Relaxed structures: P4/mmm TiAlN2(001) [rock salt (100)] on P63/mmc Mg(10-10)

15 cells of TiAlN2(001) on 8 of Mg(10-10), with [410] along [1-21-3]; the film is strained by +1.3% and +1.3% in the plane and −0.7% along its normal. The learned potential PET-MAD placed the film on the substrate, for up to three pairs of terminations. DFT then relaxed up to 6 Å on each side of the interface, with the rest of the substrate held and the rest of the film rigid, and the same atoms of each slab alone.

The interface (45 Al, 80 Mg, 90 N and 45 Ti atoms), relaxed in r2SCAN+rVV10:
260
Lattice="6.2835 10.473 0 -6.2835 10.473 0 0 0 38.4" pbc="T T F"
Mg -0.004 3.925 7.116
Mg -3.146 9.161 7.116
Mg -0.004 9.161 7.116
Mg 3.138 9.161 7.116
Mg -3.146 14.398 7.116
Mg -0.004 14.398 7.116
Mg 3.138 14.398 7.116
Mg -0.004 19.634 7.116
Mg -1.575 6.543 7.88
Mg 1.567 6.543 7.88
Mg -4.717 11.78 7.88
Mg -1.575 11.78 7.88
Mg 1.567 11.78 7.88
Mg 4.709 11.78 7.88
Mg -1.575 17.016 7.88
Mg 1.567 17.016 7.88
Mg -1.574 3.926 9.806
Mg 1.568 3.927 9.806
Mg -4.716 9.163 9.806
Mg -1.574 9.163 9.806
Mg 1.568 9.163 9.806
Mg 4.71 9.163 9.806
Mg -1.574 14.399 9.806
Mg 1.568 14.399 9.806
Mg -0.002 1.31 10.658
Mg -3.144 6.546 10.658
Mg -0.002 6.546 10.658
Mg 3.14 6.546 10.658
Mg -3.144 11.783 10.658
Mg -0.002 11.783 10.658
Mg 3.14 11.783 10.658
Mg -0.002 17.019 10.658
Mg 0 3.927 12.512
Mg -3.142 9.164 12.512
Mg 0 9.164 12.512
Mg 3.142 9.164 12.512
Mg -3.142 14.4 12.512
Mg 0 14.4 12.512
Mg 3.142 14.4 12.512
Mg 0 19.637 12.512
Mg -1.571 6.546 13.419
Mg 1.571 6.546 13.419
Mg -4.713 11.782 13.419
Mg -1.571 11.782 13.419
Mg 1.571 11.782 13.419
Mg 4.713 11.782 13.419
Mg -1.571 17.019 13.419
Mg 1.571 17.019 13.419
Mg 1.572 9.169 15.058
Mg -1.607 9.17 15.187
Mg 4.725 9.17 15.226
Mg -1.573 3.933 15.424
Mg -1.572 14.409 15.423
Mg 1.572 3.825 15.481
Mg -4.72 9.173 15.516
Mg 1.572 14.518 15.476
Mg 0.055 6.519 15.989
Mg 3.083 6.525 15.993
Mg 0.057 11.829 15.985
Mg 3.082 11.819 15.989
Mg -0.094 1.219 16.149
Mg -3.047 6.659 16.15
Mg -0.091 17.126 16.146
Mg -3.044 11.686 16.152
Mg 0.141 9.183 17.578
Mg 2.908 9.179 17.652
Mg -2.697 9.182 18.481
Mg -0.447 19.655 18.465
Mg -0.395 3.08 18.558
Mg -2.724 4.824 18.569
Mg 1.586 5.154 18.577
Mg 1.588 13.212 18.573
Mg -2.727 13.543 18.562
Mg -0.396 15.283 18.561
Mg -4.71 11.316 18.698
Mg 1.573 17.522 18.697
Mg -0.732 6.891 18.778
Mg 3.908 6.888 18.772
Mg -0.732 11.479 18.776
Mg 3.906 11.476 18.771
Ti 1.585 7.128 20.847
Ti -4.704 9.183 20.849
Ti -0.523 9.184 20.816
Ti 3.689 9.183 20.817
Ti 1.585 11.239 20.847
Ti -0.487 0.813 20.889
Ti 1.581 2.94 20.882
Ti -0.514 4.979 20.884
Ti -2.635 7.081 20.887
Ti -2.635 11.286 20.887
Ti -0.514 13.387 20.885
Ti 3.679 13.388 20.885
Ti 1.581 15.427 20.883
Ti -2.605 15.451 20.886
Ti -0.486 17.554 20.889
N -0.503 2.907 21.01
N -2.617 4.987 21.01
N 1.583 5.011 21.017
N -0.519 7.091 20.978
N 3.685 7.09 20.98
N -2.611 9.184 20.987
N 1.582 9.184 21.003
N -4.702 11.291 20.984
N -0.52 11.276 20.977
N 3.685 11.277 20.98
N -2.618 13.38 21.01
N 1.583 13.356 21.018
N -0.502 15.46 21.01
N 1.581 17.549 20.984
N -0.509 19.657 20.99
Al -0.509 2.904 22.99
N 1.582 2.901 23.018
Al -2.611 4.992 22.99
N -0.517 5.002 23.016
Al 1.582 5.012 22.984
N -2.611 7.09 23.009
Al -0.513 7.098 22.963
N 1.582 7.091 22.995
Al 3.677 7.098 22.964
N -4.701 9.184 23.003
Al -2.606 9.184 22.969
N -0.52 9.184 22.994
Al 1.582 9.184 22.969
N 3.684 9.184 22.995
Al -4.702 11.278 22.981
N -2.611 11.277 23.009
Al -0.513 11.269 22.963
N 1.582 11.276 22.995
Al 3.677 11.269 22.964
N 5.774 11.277 23.01
Al -2.611 13.376 22.99
N -0.517 13.365 23.016
Al 1.582 13.355 22.985
N 3.681 13.366 23.016
N -2.603 15.474 23.016
Al -0.509 15.464 22.99
N 1.582 15.466 23.018
N -0.509 17.563 23.01
Al 1.582 17.563 22.981
Al -0.514 19.657 22.971
N -0.511 2.901 25.088
Ti 1.582 2.902 25.072
N -2.608 4.995 25.087
Ti -0.515 4.999 25.071
N 1.582 4.998 25.085
Ti -2.605 7.093 25.069
N -0.512 7.092 25.084
Ti 1.582 7.094 25.067
N 3.675 7.092 25.085
Ti -4.702 9.184 25.068
N -2.609 9.184 25.085
Ti -0.516 9.184 25.064
N 1.582 9.184 25.08
Ti 3.679 9.184 25.065
N -4.702 11.278 25.087
Ti -2.605 11.275 25.069
N -0.511 11.275 25.085
Ti 1.582 11.274 25.067
N 3.675 11.276 25.085
Ti 5.769 11.275 25.07
N -2.608 13.373 25.087
Ti -0.515 13.369 25.071
N 1.582 13.37 25.085
Ti 3.678 13.369 25.071
Ti -2.605 15.472 25.071
N -0.511 15.467 25.087
Ti 1.582 15.466 25.072
Ti -0.515 17.565 25.07
N 1.582 17.562 25.087
N -0.511 19.657 25.085
Al -0.513 2.9 27.145
N 1.582 2.9 27.145
Al -2.607 4.995 27.145
N -0.513 4.995 27.145
Al 1.582 4.995 27.145
N -2.607 7.089 27.145
Al -0.513 7.089 27.145
N 1.582 7.089 27.145
Al 3.676 7.089 27.145
N -4.702 9.184 27.145
Al -2.607 9.184 27.145
N -0.513 9.184 27.145
Al 1.582 9.184 27.145
N 3.676 9.184 27.145
Al -4.702 11.278 27.145
N -2.607 11.278 27.145
Al -0.513 11.278 27.145
N 1.582 11.278 27.145
Al 3.676 11.278 27.145
N 5.771 11.278 27.145
Al -2.607 13.373 27.145
N -0.513 13.373 27.145
Al 1.582 13.373 27.145
N 3.676 13.373 27.145
N -2.607 15.468 27.145
Al -0.513 15.468 27.145
N 1.582 15.468 27.145
N -0.513 17.562 27.145
Al 1.582 17.562 27.145
Al -0.513 19.657 27.145
N -0.514 2.9 29.202
Ti 1.581 2.899 29.211
N -2.608 4.994 29.202
Ti -0.513 4.994 29.211
N 1.581 4.994 29.202
Ti -2.608 7.088 29.211
N -0.514 7.089 29.202
Ti 1.581 7.088 29.211
N 3.676 7.089 29.202
Ti -4.702 9.183 29.211
N -2.608 9.183 29.202
Ti -0.513 9.183 29.211
N 1.581 9.183 29.202
Ti 3.676 9.183 29.211
N -4.703 11.278 29.202
Ti -2.608 11.278 29.211
N -0.514 11.278 29.202
Ti 1.581 11.278 29.211
N 3.676 11.278 29.202
Ti 5.77 11.278 29.211
N -2.608 13.373 29.202
Ti -0.513 13.372 29.211
N 1.581 13.373 29.202
Ti 3.676 13.372 29.211
Ti -2.608 15.467 29.211
N -0.514 15.467 29.202
Ti 1.581 15.467 29.211
Ti -0.513 17.561 29.211
N 1.581 17.562 29.202
N -0.514 19.656 29.202
Al -0.512 2.903 31.26
N 1.577 2.9 31.347
Al -2.606 4.997 31.26
N -0.518 4.994 31.347
Al 1.583 4.997 31.26
N -2.612 7.089 31.347
Al -0.512 7.092 31.26
N 1.577 7.089 31.347
Al 3.677 7.092 31.26
N -4.707 9.184 31.347
Al -2.606 9.187 31.26
N -0.518 9.184 31.347
Al 1.583 9.187 31.26
N 3.671 9.184 31.347
Al -4.701 11.281 31.26
N -2.612 11.278 31.347
Al -0.512 11.281 31.26
N 1.577 11.278 31.347
Al 3.677 11.281 31.26
N 5.766 11.278 31.347
Al -2.606 13.376 31.26
N -0.518 13.373 31.347
Al 1.583 13.376 31.26
N 3.671 13.373 31.347
N -2.612 15.467 31.347
Al -0.512 15.47 31.26
N 1.577 15.467 31.347
N -0.518 17.562 31.347
Al 1.583 17.565 31.26
Al -0.512 19.66 31.26

The strained slab of P4/mmm TiAlN2(001) [rock salt (100)] alone (45 Al, 90 N and 45 Ti atoms), relaxed in r2SCAN+rVV10:
180
Lattice="6.2835 10.473 0 -6.2835 10.473 0 0 0 24" pbc="T T F"
N -0.513 2.902 6.78
Ti 1.581 2.902 6.813
N -2.608 4.997 6.78
Ti -0.513 4.997 6.813
N 1.581 4.997 6.78
Ti -2.608 7.091 6.813
N -0.513 7.091 6.78
Ti 1.581 7.091 6.813
N 3.676 7.091 6.78
Ti -4.702 9.186 6.813
N -2.608 9.186 6.78
Ti -0.513 9.186 6.813
N 1.581 9.186 6.78
Ti 3.676 9.186 6.813
N -4.702 11.28 6.78
Ti -2.608 11.28 6.813
N -0.513 11.28 6.78
Ti 1.581 11.28 6.813
N 3.676 11.28 6.78
Ti 5.77 11.28 6.813
N -2.608 13.375 6.78
Ti -0.513 13.375 6.813
N 1.581 13.375 6.78
Ti 3.676 13.375 6.813
Ti -2.608 15.47 6.814
N -0.513 15.47 6.78
Ti 1.581 15.469 6.813
Ti -0.513 17.564 6.813
N 1.581 17.564 6.78
N -0.513 19.659 6.78
Al -0.513 2.902 8.836
N 1.581 2.902 8.825
Al -2.608 4.997 8.836
N -0.513 4.997 8.825
Al 1.581 4.997 8.836
N -2.608 7.091 8.825
Al -0.513 7.091 8.836
N 1.581 7.091 8.825
Al 3.676 7.091 8.836
N -4.702 9.186 8.825
Al -2.608 9.186 8.836
N -0.513 9.186 8.825
Al 1.581 9.186 8.836
N 3.676 9.186 8.825
Al -4.702 11.28 8.836
N -2.608 11.28 8.825
Al -0.513 11.28 8.836
N 1.581 11.28 8.825
Al 3.676 11.28 8.836
N 5.77 11.28 8.825
Al -2.608 13.375 8.836
N -0.513 13.375 8.825
Al 1.581 13.375 8.836
N 3.676 13.375 8.825
N -2.608 15.47 8.825
Al -0.513 15.47 8.836
N 1.581 15.47 8.825
N -0.513 17.564 8.825
Al 1.581 17.564 8.836
Al -0.513 19.659 8.836
N -0.513 2.902 10.903
Ti 1.582 2.902 10.906
N -2.608 4.997 10.903
Ti -0.513 4.997 10.906
N 1.581 4.997 10.903
Ti -2.607 7.091 10.906
N -0.513 7.091 10.903
Ti 1.582 7.091 10.906
N 3.676 7.091 10.903
Ti -4.702 9.186 10.906
N -2.608 9.186 10.903
Ti -0.513 9.186 10.906
N 1.581 9.186 10.903
Ti 3.676 9.186 10.906
N -4.702 11.28 10.903
Ti -2.607 11.28 10.906
N -0.513 11.28 10.903
Ti 1.582 11.28 10.906
N 3.676 11.28 10.903
Ti 5.77 11.28 10.906
N -2.608 13.375 10.903
Ti -0.513 13.375 10.906
N 1.581 13.375 10.903
Ti 3.676 13.375 10.906
Ti -2.607 15.47 10.906
N -0.513 15.47 10.903
Ti 1.582 15.47 10.906
Ti -0.513 17.564 10.906
N 1.581 17.564 10.903
N -0.513 19.659 10.903
Al -0.513 2.902 12.979
N 1.582 2.902 12.979
Al -2.607 4.997 12.979
N -0.513 4.997 12.979
Al 1.582 4.997 12.979
N -2.607 7.091 12.979
Al -0.513 7.091 12.979
N 1.582 7.091 12.979
Al 3.676 7.091 12.979
N -4.702 9.186 12.979
Al -2.607 9.186 12.979
N -0.513 9.186 12.979
Al 1.582 9.186 12.979
N 3.676 9.186 12.979
Al -4.702 11.281 12.979
N -2.607 11.281 12.979
Al -0.513 11.281 12.979
N 1.582 11.281 12.979
Al 3.676 11.281 12.979
N 5.771 11.281 12.979
Al -2.607 13.375 12.979
N -0.513 13.375 12.979
Al 1.582 13.375 12.979
N 3.676 13.375 12.979
N -2.607 15.47 12.979
Al -0.513 15.47 12.979
N 1.582 15.47 12.979
N -0.513 17.564 12.979
Al 1.582 17.564 12.979
Al -0.513 19.659 12.979
N -0.514 2.902 15.035
Ti 1.581 2.901 15.044
N -2.608 4.996 15.035
Ti -0.513 4.996 15.044
N 1.581 4.996 15.035
Ti -2.608 7.09 15.044
N -0.514 7.091 15.035
Ti 1.581 7.09 15.044
N 3.675 7.091 15.035
Ti -4.702 9.185 15.044
N -2.608 9.185 15.035
Ti -0.513 9.185 15.044
N 1.581 9.185 15.035
Ti 3.676 9.185 15.044
N -4.703 11.28 15.035
Ti -2.608 11.28 15.044
N -0.514 11.28 15.035
Ti 1.581 11.28 15.044
N 3.675 11.28 15.035
Ti 5.77 11.28 15.044
N -2.608 13.375 15.035
Ti -0.513 13.374 15.044
N 1.581 13.375 15.035
Ti 3.676 13.374 15.044
Ti -2.608 15.469 15.044
N -0.514 15.469 15.035
Ti 1.581 15.469 15.044
Ti -0.513 17.563 15.044
N 1.581 17.564 15.035
N -0.514 19.658 15.035
Al -0.512 2.905 17.093
Al -2.606 4.999 17.093
Al 1.583 4.999 17.093
Al -0.512 7.094 17.093
Al 3.677 7.094 17.093
Al -2.606 9.189 17.093
Al 1.583 9.189 17.093
Al -4.701 11.283 17.093
Al -0.512 11.283 17.093
Al 3.677 11.283 17.093
Al -2.606 13.378 17.093
Al 1.583 13.378 17.093
Al -0.512 15.472 17.093
Al 1.583 17.567 17.093
Al -0.512 19.662 17.093
N 1.577 2.902 17.181
N -0.518 4.996 17.181
N -2.612 7.091 17.181
N 1.577 7.091 17.181
N -4.707 9.186 17.181
N -0.518 9.186 17.181
N 3.671 9.186 17.181
N -2.612 11.28 17.181
N 1.577 11.28 17.181
N 5.766 11.28 17.181
N -0.518 13.375 17.181
N 3.671 13.375 17.181
N -2.612 15.469 17.181
N 1.577 15.469 17.181
N -0.518 17.564 17.181

The interface (45 Al, 80 Mg, 90 N and 45 Ti atoms), relaxed in r2SCAN+rVV10:
260
Lattice="6.2835 10.473 0 -6.2835 10.473 0 0 0 38.4" pbc="T T F"
Mg -0.004 3.925 7.215
Mg -3.146 9.161 7.215
Mg -0.004 9.161 7.215
Mg 3.138 9.161 7.215
Mg -3.146 14.398 7.215
Mg -0.004 14.398 7.215
Mg 3.138 14.398 7.215
Mg -0.004 19.634 7.215
Mg -1.575 6.543 7.979
Mg 1.567 6.543 7.979
Mg -4.717 11.78 7.979
Mg -1.575 11.78 7.979
Mg 1.567 11.78 7.979
Mg 4.709 11.78 7.979
Mg -1.575 17.016 7.979
Mg 1.567 17.016 7.979
Mg -1.574 3.926 9.906
Mg 1.568 3.927 9.906
Mg -4.716 9.163 9.906
Mg -1.574 9.163 9.906
Mg 1.568 9.163 9.906
Mg 4.71 9.163 9.906
Mg -1.574 14.399 9.906
Mg 1.568 14.399 9.906
Mg -0.002 1.31 10.758
Mg -3.144 6.546 10.758
Mg -0.002 6.546 10.758
Mg 3.14 6.546 10.758
Mg -3.144 11.783 10.758
Mg -0.002 11.783 10.758
Mg 3.14 11.783 10.758
Mg -0.002 17.019 10.758
Mg 0 3.927 12.612
Mg -3.142 9.164 12.612
Mg 0 9.164 12.612
Mg 3.142 9.164 12.612
Mg -3.142 14.4 12.612
Mg 0 14.4 12.612
Mg 3.142 14.4 12.612
Mg 0 19.637 12.612
Mg -1.571 6.546 13.519
Mg 1.571 6.546 13.519
Mg -4.713 11.782 13.519
Mg -1.571 11.782 13.519
Mg 1.571 11.782 13.519
Mg 4.713 11.782 13.519
Mg -1.571 17.019 13.519
Mg 1.571 17.019 13.519
Mg 1.572 9.173 15.154
Mg -1.585 9.175 15.304
Mg 4.733 9.175 15.296
Mg -1.571 3.941 15.538
Mg -1.568 14.415 15.538
Mg 1.572 3.815 15.616
Mg 1.571 14.541 15.608
Mg -4.71 9.181 15.655
Mg 0.074 6.53 16.096
Mg 3.069 6.53 16.096
Mg 0.078 11.83 16.089
Mg 3.065 11.832 16.088
Mg -0.129 1.212 16.297
Mg -3.02 6.676 16.291
Mg -3.012 11.687 16.295
Mg -0.121 17.151 16.293
Mg 0.182 9.195 17.71
Mg 2.981 9.197 17.699
Mg -0.341 3.175 18.649
Mg -2.721 9.2 18.586
Mg -2.797 13.649 18.649
Mg -0.414 19.673 18.588
Mg -2.794 4.751 18.656
Mg 1.572 5.274 18.676
Mg 1.571 13.13 18.669
Mg -0.344 15.226 18.657
Mg -0.855 6.865 18.813
Mg 3.998 6.866 18.813
Mg -4.71 11.358 18.778
Mg -0.851 11.537 18.811
Mg 3.994 11.539 18.811
Mg 1.574 17.517 18.777
Al -0.516 9.203 20.769
Al 3.661 9.204 20.767
N -0.495 2.934 20.945
Al 1.573 2.964 20.914
N -2.643 5 20.946
Al -0.524 5.01 20.929
N 1.573 5.076 20.945
N -0.544 7.114 20.927
N 3.69 7.115 20.926
Al 1.573 7.175 20.944
Al -4.71 9.204 20.889
N -2.639 9.204 20.924
Al 1.573 11.234 20.944
N -4.71 11.316 20.938
N -0.545 11.293 20.926
N 3.69 11.292 20.925
N 1.573 13.331 20.946
N -2.643 13.407 20.945
Al -0.524 13.396 20.928
Al 3.67 13.396 20.928
Al 1.573 15.442 20.916
Al -2.613 15.483 20.929
N -0.495 15.473 20.945
N 1.573 17.564 20.938
N -0.499 19.677 20.923
Al -0.479 0.828 20.964
Al -2.659 7.106 20.964
N 1.572 9.204 20.951
Al -2.658 11.301 20.965
Al -0.479 17.579 20.963
Ti -0.517 2.928 22.99
N 1.573 2.93 23.038
Ti -2.62 5.006 22.99
N -0.524 5.023 23.03
Ti 1.573 5.027 22.981
N -2.621 7.109 23.028
Ti -0.531 7.131 22.984
N 1.573 7.121 23.028
Ti 3.676 7.131 22.984
N -4.711 9.204 23.033
Ti -2.609 9.204 22.979
N -0.523 9.204 23.05
Ti 1.573 9.204 22.998
N 3.669 9.204 23.05
Ti -4.711 11.303 23.003
N -2.621 11.299 23.028
Ti -0.531 11.277 22.985
N 1.573 11.287 23.028
Ti 3.676 11.277 22.985
N 5.767 11.299 23.028
Ti -2.62 13.402 22.99
N -0.524 13.384 23.03
Ti 1.573 13.38 22.981
N 3.671 13.384 23.03
N -2.613 15.496 23.03
Ti -0.517 15.479 22.989
N 1.573 15.478 23.038
N -0.516 17.582 23.028
Ti 1.573 17.579 23.003
Ti -0.529 19.677 22.978
N -0.52 2.922 25.098
Al 1.573 2.928 25.083
N -2.617 5.014 25.098
Al -0.523 5.021 25.08
N 1.573 5.024 25.096
Al -2.616 7.111 25.084
N -0.525 7.109 25.097
Al 1.573 7.112 25.083
N 3.67 7.108 25.097
Al -4.71 9.204 25.08
N -2.619 9.204 25.097
Al -0.525 9.204 25.087
N 1.573 9.204 25.106
Al 3.671 9.204 25.087
N -4.711 11.301 25.1
Al -2.616 11.298 25.084
N -0.525 11.3 25.097
Al 1.573 11.297 25.083
N 3.67 11.3 25.097
Al 5.762 11.298 25.084
N -2.617 13.395 25.098
Al -0.523 13.388 25.08
N 1.573 13.385 25.096
Al 3.669 13.387 25.08
Al -2.615 15.494 25.079
N -0.52 15.487 25.098
Al 1.573 15.481 25.083
Al -0.521 17.584 25.084
N 1.573 17.581 25.1
N -0.517 19.677 25.097
Ti -0.521 2.921 27.171
N 1.573 2.921 27.171
Ti -2.616 5.015 27.171
N -0.521 5.015 27.171
Ti 1.573 5.015 27.171
N -2.616 7.11 27.171
Ti -0.521 7.11 27.171
N 1.573 7.11 27.171
Ti 3.668 7.11 27.171
N -4.71 9.204 27.171
Ti -2.616 9.204 27.171
N -0.521 9.204 27.171
Ti 1.573 9.204 27.171
N 3.668 9.204 27.171
Ti -4.71 11.299 27.171
N -2.616 11.299 27.171
Ti -0.521 11.299 27.171
N 1.573 11.299 27.171
Ti 3.668 11.299 27.171
N 5.762 11.299 27.171
Ti -2.616 13.394 27.171
N -0.521 13.394 27.171
Ti 1.573 13.394 27.171
N 3.668 13.394 27.171
N -2.616 15.488 27.171
Ti -0.521 15.488 27.171
N 1.573 15.488 27.171
N -0.521 17.583 27.171
Ti 1.573 17.583 27.171
Ti -0.521 19.677 27.171
N -0.522 2.92 29.233
Al 1.574 2.921 29.233
N -2.617 5.015 29.233
Al -0.521 5.015 29.233
N 1.572 5.015 29.233
Al -2.615 7.11 29.233
N -0.522 7.109 29.233
Al 1.574 7.11 29.233
N 3.667 7.109 29.233
Al -4.71 9.204 29.233
N -2.617 9.204 29.233
Al -0.521 9.204 29.233
N 1.572 9.204 29.233
Al 3.668 9.204 29.233
N -4.711 11.299 29.233
Al -2.615 11.299 29.233
N -0.522 11.298 29.233
Al 1.574 11.299 29.233
N 3.667 11.299 29.233
Al 5.763 11.299 29.233
N -2.617 13.393 29.233
Al -0.521 13.394 29.233
N 1.572 13.393 29.233
Al 3.668 13.394 29.233
Al -2.615 15.488 29.233
N -0.522 15.488 29.233
Al 1.574 15.488 29.233
Al -0.521 17.583 29.233
N 1.572 17.582 29.233
N -0.522 19.677 29.233
Ti -0.526 2.918 31.223
Ti -2.62 5.013 31.223
Ti 1.569 5.013 31.223
Ti -0.526 7.107 31.223
Ti 3.663 7.107 31.223
Ti -2.62 9.202 31.223
Ti 1.569 9.202 31.223
Ti -4.715 11.297 31.223
Ti -0.526 11.297 31.223
Ti 3.663 11.297 31.223
Ti -2.62 13.391 31.223
Ti 1.569 13.391 31.223
Ti -0.526 15.486 31.223
Ti 1.569 17.58 31.223
Ti -0.526 19.675 31.223
N 1.569 2.919 31.264
N -0.525 5.014 31.264
N -2.62 7.108 31.264
N 1.569 7.108 31.264
N -4.714 9.203 31.264
N -0.525 9.203 31.264
N 3.664 9.203 31.264
N -2.62 11.297 31.264
N 1.569 11.297 31.264
N 5.758 11.297 31.264
N -0.525 13.392 31.264
N 3.664 13.392 31.264
N -2.62 15.487 31.264
N 1.569 15.487 31.264
N -0.525 17.581 31.264

The strained slab of P4/mmm TiAlN2(001) [rock salt (100)] alone (45 Al, 90 N and 45 Ti atoms), relaxed in r2SCAN+rVV10:
180
Lattice="6.2835 10.473 0 -6.2835 10.473 0 0 0 24" pbc="T T F"
N -0.52 2.925 6.78
N -2.615 5.019 6.78
N 1.574 5.019 6.78
N -0.52 7.114 6.78
N 3.669 7.114 6.78
N -2.615 9.208 6.78
N 1.574 9.208 6.78
N -4.709 11.303 6.78
N -0.52 11.303 6.78
N 3.669 11.303 6.78
N -2.615 13.398 6.78
N 1.574 13.398 6.78
N -0.52 15.492 6.78
N 1.574 17.587 6.78
N -0.52 19.681 6.78
Al 1.575 2.925 6.893
Al -0.52 5.019 6.893
Al -2.614 7.114 6.893
Al 1.575 7.114 6.893
Al -4.709 9.209 6.893
Al -0.52 9.209 6.893
Al 3.669 9.209 6.893
Al -2.614 11.303 6.893
Al 1.575 11.303 6.893
Al 5.764 11.303 6.893
Al -0.52 13.398 6.893
Al 3.669 13.398 6.893
Al -2.614 15.492 6.893
Al 1.575 15.492 6.893
Al -0.52 17.587 6.893
Ti -0.52 2.925 8.921
N 1.575 2.925 8.927
Ti -2.614 5.019 8.921
N -0.52 5.019 8.927
Ti 1.575 5.019 8.921
N -2.614 7.114 8.927
Ti -0.52 7.114 8.921
N 1.575 7.114 8.927
Ti 3.669 7.114 8.921
N -4.709 9.209 8.927
Ti -2.614 9.209 8.921
N -0.52 9.209 8.927
Ti 1.575 9.209 8.921
N 3.669 9.209 8.927
Ti -4.709 11.303 8.921
N -2.614 11.303 8.927
Ti -0.52 11.303 8.921
N 1.575 11.303 8.927
Ti 3.669 11.303 8.921
N 5.764 11.303 8.927
Ti -2.614 13.398 8.921
N -0.52 13.398 8.927
Ti 1.575 13.398 8.921
N 3.669 13.398 8.927
N -2.614 15.492 8.927
Ti -0.52 15.492 8.921
N 1.575 15.492 8.927
N -0.52 17.587 8.927
Ti 1.575 17.587 8.921
Ti -0.52 19.681 8.921
N -0.52 2.925 11.011
Al 1.575 2.925 11.004
N -2.614 5.019 11.011
Al -0.519 5.019 11.004
N 1.575 5.019 11.011
Al -2.614 7.114 11.004
N -0.52 7.114 11.011
Al 1.575 7.114 11.004
N 3.669 7.114 11.011
Al -4.708 9.209 11.004
N -2.614 9.209 11.011
Al -0.519 9.209 11.004
N 1.575 9.209 11.011
Al 3.669 9.209 11.004
N -4.709 11.303 11.011
Al -2.614 11.303 11.004
N -0.52 11.303 11.011
Al 1.575 11.303 11.004
N 3.669 11.303 11.011
Al 5.764 11.303 11.004
N -2.614 13.398 11.011
Al -0.519 13.398 11.004
N 1.575 13.398 11.011
Al 3.669 13.398 11.004
Al -2.614 15.492 11.004
N -0.52 15.492 11.011
Al 1.575 15.492 11.004
Al -0.519 17.587 11.004
N 1.575 17.587 11.011
N -0.52 19.681 11.011
Ti -0.519 2.925 13.085
N 1.575 2.925 13.085
Ti -2.614 5.019 13.085
N -0.519 5.019 13.085
Ti 1.575 5.019 13.085
N -2.614 7.114 13.085
Ti -0.519 7.114 13.085
N 1.575 7.114 13.085
Ti 3.67 7.114 13.085
N -4.708 9.209 13.085
Ti -2.614 9.209 13.085
N -0.519 9.209 13.085
Ti 1.575 9.208 13.085
N 3.67 9.209 13.085
Ti -4.708 11.303 13.085
N -2.614 11.303 13.085
Ti -0.519 11.303 13.085
N 1.575 11.303 13.085
Ti 3.67 11.303 13.085
N 5.764 11.303 13.085
Ti -2.614 13.398 13.085
N -0.519 13.398 13.085
Ti 1.575 13.398 13.085
N 3.67 13.398 13.085
N -2.614 15.492 13.085
Ti -0.519 15.492 13.085
N 1.575 15.492 13.085
N -0.519 17.587 13.085
Ti 1.575 17.587 13.085
Ti -0.519 19.681 13.085
N -0.52 2.924 15.147
Al 1.576 2.925 15.148
N -2.615 5.019 15.147
Al -0.519 5.019 15.148
N 1.574 5.019 15.147
Al -2.613 7.114 15.148
N -0.52 7.113 15.147
Al 1.576 7.114 15.148
N 3.669 7.113 15.147
Al -4.708 9.209 15.148
N -2.615 9.208 15.147
Al -0.519 9.209 15.148
N 1.574 9.208 15.147
Al 3.67 9.209 15.148
N -4.709 11.303 15.147
Al -2.613 11.303 15.148
N -0.52 11.303 15.147
Al 1.576 11.303 15.148
N 3.669 11.303 15.147
Al 5.765 11.303 15.148
N -2.615 13.397 15.147
Al -0.519 13.398 15.148
N 1.574 13.397 15.147
Al 3.67 13.398 15.148
Al -2.613 15.492 15.148
N -0.52 15.492 15.147
Al 1.576 15.492 15.148
Al -0.519 17.587 15.148
N 1.574 17.586 15.147
N -0.52 19.681 15.147
Ti -0.524 2.922 17.138
Ti -2.618 5.017 17.138
Ti 1.571 5.017 17.138
Ti -0.524 7.112 17.138
Ti 3.665 7.112 17.138
Ti -2.618 9.206 17.138
Ti 1.571 9.206 17.138
Ti -4.713 11.301 17.138
Ti -0.524 11.301 17.138
Ti 3.665 11.301 17.138
Ti -2.618 13.395 17.138
Ti 1.571 13.395 17.138
Ti -0.524 15.49 17.138
Ti 1.571 17.584 17.138
Ti -0.524 19.679 17.138
N 1.571 2.923 17.178
N -0.523 5.018 17.178
N -2.618 7.112 17.178
N 1.571 7.112 17.178
N -4.712 9.207 17.178
N -0.523 9.207 17.178
N 3.666 9.207 17.178
N -2.618 11.302 17.178
N 1.571 11.302 17.178
N 5.76 11.302 17.178
N -0.523 13.396 17.178
N 3.666 13.396 17.178
N -2.618 15.491 17.178
N 1.571 15.491 17.178
N -0.523 17.585 17.178
